Relaxed structures from a DFT study of CHNH2 adsorbed on Al/Ir-terminated IrAl(110)

They can include metastable forms and reference structures, such as a clean host or a free molecule. Learned potentials proposed many of the starting structures, and made any amorphous part.

A slab (Al32CH3Ir32N), relaxed in rev-vdW-DF2 with the first 32 atoms held:
69
Lattice="10.4141 0 0 -3.4714 9.8185 0 0 0 22.5" pbc="T T F"
Ir 0.868 1.227 6
Al 3.471 1.227 6
Ir 6.075 1.227 6
Al 8.678 1.227 6
Al 0 3.682 6
Ir 2.603 3.682 6
Al 5.207 3.682 6
Ir 7.81 3.682 6
Ir -0.868 6.136 6
Al 1.736 6.136 6
Ir 4.339 6.136 6
Al 6.943 6.136 6
Al -1.736 8.591 6
Ir 0.868 8.591 6
Al 3.471 8.591 6
Ir 6.075 8.591 6
Al 0 0 8.126
Ir 2.603 0 8.126
Al 5.207 0 8.126
Ir 7.81 0 8.126
Ir -0.868 2.455 8.126
Al 1.736 2.455 8.126
Ir 4.339 2.455 8.126
Al 6.943 2.455 8.126
Al -1.736 4.909 8.126
Ir 0.868 4.909 8.126
Al 3.471 4.909 8.126
Ir 6.075 4.909 8.126
Ir -2.603 7.364 8.126
Al 0 7.364 8.126
Ir 2.603 7.364 8.126
Al 5.207 7.364 8.126
Ir 0.868 1.23 10.199
Ir 6.122 1.195 10.22
Ir 2.607 3.68 10.194
Ir 7.813 3.683 10.199
Ir -0.871 6.139 10.194
Ir 4.336 6.134 10.199
Ir 0.866 8.588 10.199
Ir 6.029 8.625 10.22
Al 3.48 1.228 10.272
Al 8.691 1.245 10.305
Al 0.006 3.691 10.269
Al 5.21 3.673 10.273
Al 1.729 6.127 10.265
Al 6.94 6.145 10.272
Al -1.745 8.591 10.273
Al 3.459 8.574 10.312
Ir 2.6 0.002 12.278
Ir 4.348 2.449 12.272
Ir -0.837 2.499 12.289
Ir 0.87 4.912 12.282
Ir 6.077 4.907 12.278
Ir 2.567 7.313 12.294
Ir 7.802 7.371 12.272
Al 0.021 0.012 12.469
Al 1.759 2.468 12.533
Al 6.946 2.479 12.469
Al -1.731 4.936 12.533
Al 3.471 4.886 12.539
Al 5.202 7.333 12.457
Al -0.022 7.356 12.539
Al 1.707 9.804 12.456
Ir 4.338 9.817 12.473
C 4.325 9.8 14.441
H 3.17 8.167 14.854
H 8.34 0.748 15.014
N 3.716 8.94 15.252
H 3.774 9.021 16.265

A slab (Al32CH3Ir32N), relaxed in rev-vdW-DF2 with the first 32 atoms held:
69
Lattice="10.4141 0 0 -3.4714 9.8185 0 0 0 22.5" pbc="T T F"
Ir 0.868 1.227 6
Al 3.471 1.227 6
Ir 6.075 1.227 6
Al 8.678 1.227 6
Al 0 3.682 6
Ir 2.603 3.682 6
Al 5.207 3.682 6
Ir 7.81 3.682 6
Ir -0.868 6.136 6
Al 1.736 6.136 6
Ir 4.339 6.136 6
Al 6.943 6.136 6
Al -1.736 8.591 6
Ir 0.868 8.591 6
Al 3.471 8.591 6
Ir 6.075 8.591 6
Al 0 0 8.126
Ir 2.603 0 8.126
Al 5.207 0 8.126
Ir 7.81 0 8.126
Ir -0.868 2.455 8.126
Al 1.736 2.455 8.126
Ir 4.339 2.455 8.126
Al 6.943 2.455 8.126
Al -1.736 4.909 8.126
Ir 0.868 4.909 8.126
Al 3.471 4.909 8.126
Ir 6.075 4.909 8.126
Ir -2.603 7.364 8.126
Al 0 7.364 8.126
Ir 2.603 7.364 8.126
Al 5.207 7.364 8.126
Ir 0.876 1.221 10.195
Ir 6.069 1.234 10.201
Al 8.675 1.226 10.243
Ir 2.612 3.676 10.195
Ir 7.801 3.7 10.224
Ir -0.888 6.14 10.224
Al 1.736 6.14 10.243
Ir 4.348 6.116 10.203
Ir 0.859 8.595 10.201
Ir 6.097 8.59 10.203
Al 3.47 1.228 10.278
Al 0.006 3.677 10.287
Al 5.208 3.679 10.27
Al 6.939 6.139 10.309
Al -1.733 8.591 10.27
Al 3.467 8.594 10.28
Ir 7.809 0.052 12.271
Ir 9.535 2.387 12.261
Ir 4.346 2.484 12.28
Ir 0.928 4.943 12.26
Ir 2.554 7.348 12.271
Ir -0.893 9.802 12.281
Ir 6.088 5.013 12.417
Ir 7.718 7.317 12.417
Al 5.095 7.444 12.429
Al 5.208 -0.001 12.492
Al 1.72 2.466 12.483
Al 6.93 2.504 12.507
Al -0.051 7.36 12.506
Al -1.583 4.801 12.613
Al 3.504 4.928 12.566
Al 6.936 9.781 12.566
C 7.146 5.994 13.963
N 8.286 5.189 14.497
H 6.551 6.416 14.784
H 7.971 4.388 15.061
H -1.476 5.755 15.057

A slab (Al32CH3Ir32N), relaxed in rev-vdW-DF2 with the first 32 atoms held:
69
Lattice="10.4141 0 0 -3.4714 9.8185 0 0 0 22.5" pbc="T T F"
Ir 0.868 1.227 6
Al 3.471 1.227 6
Ir 6.075 1.227 6
Al 8.678 1.227 6
Al 0 3.682 6
Ir 2.603 3.682 6
Al 5.207 3.682 6
Ir 7.81 3.682 6
Ir -0.868 6.136 6
Al 1.736 6.136 6
Ir 4.339 6.136 6
Al 6.943 6.136 6
Al -1.736 8.591 6
Ir 0.868 8.591 6
Al 3.471 8.591 6
Ir 6.075 8.591 6
Al 0 0 8.126
Ir 2.603 0 8.126
Al 5.207 0 8.126
Ir 7.81 0 8.126
Ir -0.868 2.455 8.126
Al 1.736 2.455 8.126
Ir 4.339 2.455 8.126
Al 6.943 2.455 8.126
Al -1.736 4.909 8.126
Ir 0.868 4.909 8.126
Al 3.471 4.909 8.126
Ir 6.075 4.909 8.126
Ir -2.603 7.364 8.126
Al 0 7.364 8.126
Ir 2.603 7.364 8.126
Al 5.207 7.364 8.126
Ir 0.869 1.228 10.201
Ir 6.119 1.196 10.216
Ir 2.611 3.676 10.198
Ir 7.814 3.684 10.196
Ir -0.871 6.139 10.195
Ir 4.339 6.135 10.201
Ir 0.867 8.587 10.196
Ir 6.023 8.628 10.228
Al 3.478 1.228 10.278
Al 8.69 1.241 10.299
Al 0.008 3.689 10.269
Al 5.208 3.676 10.278
Al 1.732 6.127 10.269
Al 6.94 6.146 10.274
Al -1.746 8.59 10.274
Al 3.463 8.575 10.299
Ir 4.363 2.438 12.287
Ir -0.838 2.486 12.284
Ir 0.873 4.906 12.281
Ir 6.079 4.912 12.282
Ir 2.584 7.325 12.284
Ir 7.804 7.369 12.276
Ir -0.869 9.813 12.282
Al 6.957 2.492 12.43
Al 1.705 9.792 12.429
Al 0.027 0.008 12.476
Al 1.767 2.462 12.537
Al -1.727 4.933 12.536
Al 3.475 4.877 12.537
Al -0.02 7.347 12.536
Al 5.209 7.336 12.476
Ir 4.343 9.815 12.538
C 7.697 0.079 14.5
H 6.048 1.241 14.901
H 4.974 9.37 15.111
N 6.825 0.693 15.289
H 6.895 0.643 16.304

A slab (Al32CH3Ir32N), relaxed in rev-vdW-DF2 with the first 32 atoms held:
69
Lattice="10.4141 0 0 -3.4714 9.8185 0 0 0 22.5" pbc="T T F"
Ir 0.868 1.227 6
Al 3.471 1.227 6
Ir 6.075 1.227 6
Al 8.678 1.227 6
Al 0 3.682 6
Ir 2.603 3.682 6
Al 5.207 3.682 6
Ir 7.81 3.682 6
Ir -0.868 6.136 6
Al 1.736 6.136 6
Ir 4.339 6.136 6
Al 6.943 6.136 6
Al -1.736 8.591 6
Ir 0.868 8.591 6
Al 3.471 8.591 6
Ir 6.075 8.591 6
Al 0 0 8.126
Ir 2.603 0 8.126
Al 5.207 0 8.126
Ir 7.81 0 8.126
Ir -0.868 2.455 8.126
Al 1.736 2.455 8.126
Ir 4.339 2.455 8.126
Al 6.943 2.455 8.126
Al -1.736 4.909 8.126
Ir 0.868 4.909 8.126
Al 3.471 4.909 8.126
Ir 6.075 4.909 8.126
Ir -2.603 7.364 8.126
Al 0 7.364 8.126
Ir 2.603 7.364 8.126
Al 5.207 7.364 8.126
Ir 6.075 1.224 10.199
Ir 0.821 1.259 10.22
Ir 7.857 3.648 10.22
Ir 2.605 3.685 10.199
Ir -0.865 6.139 10.199
Ir 4.343 6.134 10.194
Ir 0.865 8.593 10.194
Ir 6.072 8.59 10.199
Al 3.463 1.227 10.272
Al 8.666 1.21 10.306
Al 0.012 3.698 10.312
Al 5.216 3.682 10.273
Al 1.742 6.146 10.265
Al 6.945 6.128 10.272
Al -1.738 8.6 10.273
Al 3.466 8.582 10.269
Ir 2.595 0.005 12.272
Ir 4.343 2.453 12.278
Ir 6.084 4.902 12.272
Ir 0.905 4.96 12.294
Ir 2.602 7.361 12.281
Ir 7.809 7.366 12.278
Ir 4.308 9.774 12.289
Al 6.922 2.443 12.469
Ir -0.866 2.457 12.473
Al 1.764 2.469 12.456
Al -1.731 4.94 12.457
Al 3.494 4.917 12.539
Al 5.203 7.337 12.533
Al 0.001 7.387 12.539
Al 1.713 9.805 12.533
Al 6.939 9.795 12.47
C -0.851 2.473 14.441
H 0.312 4.101 14.85
H 9.018 1.709 15.016
N -0.237 3.331 15.25
H -0.293 3.251 16.264
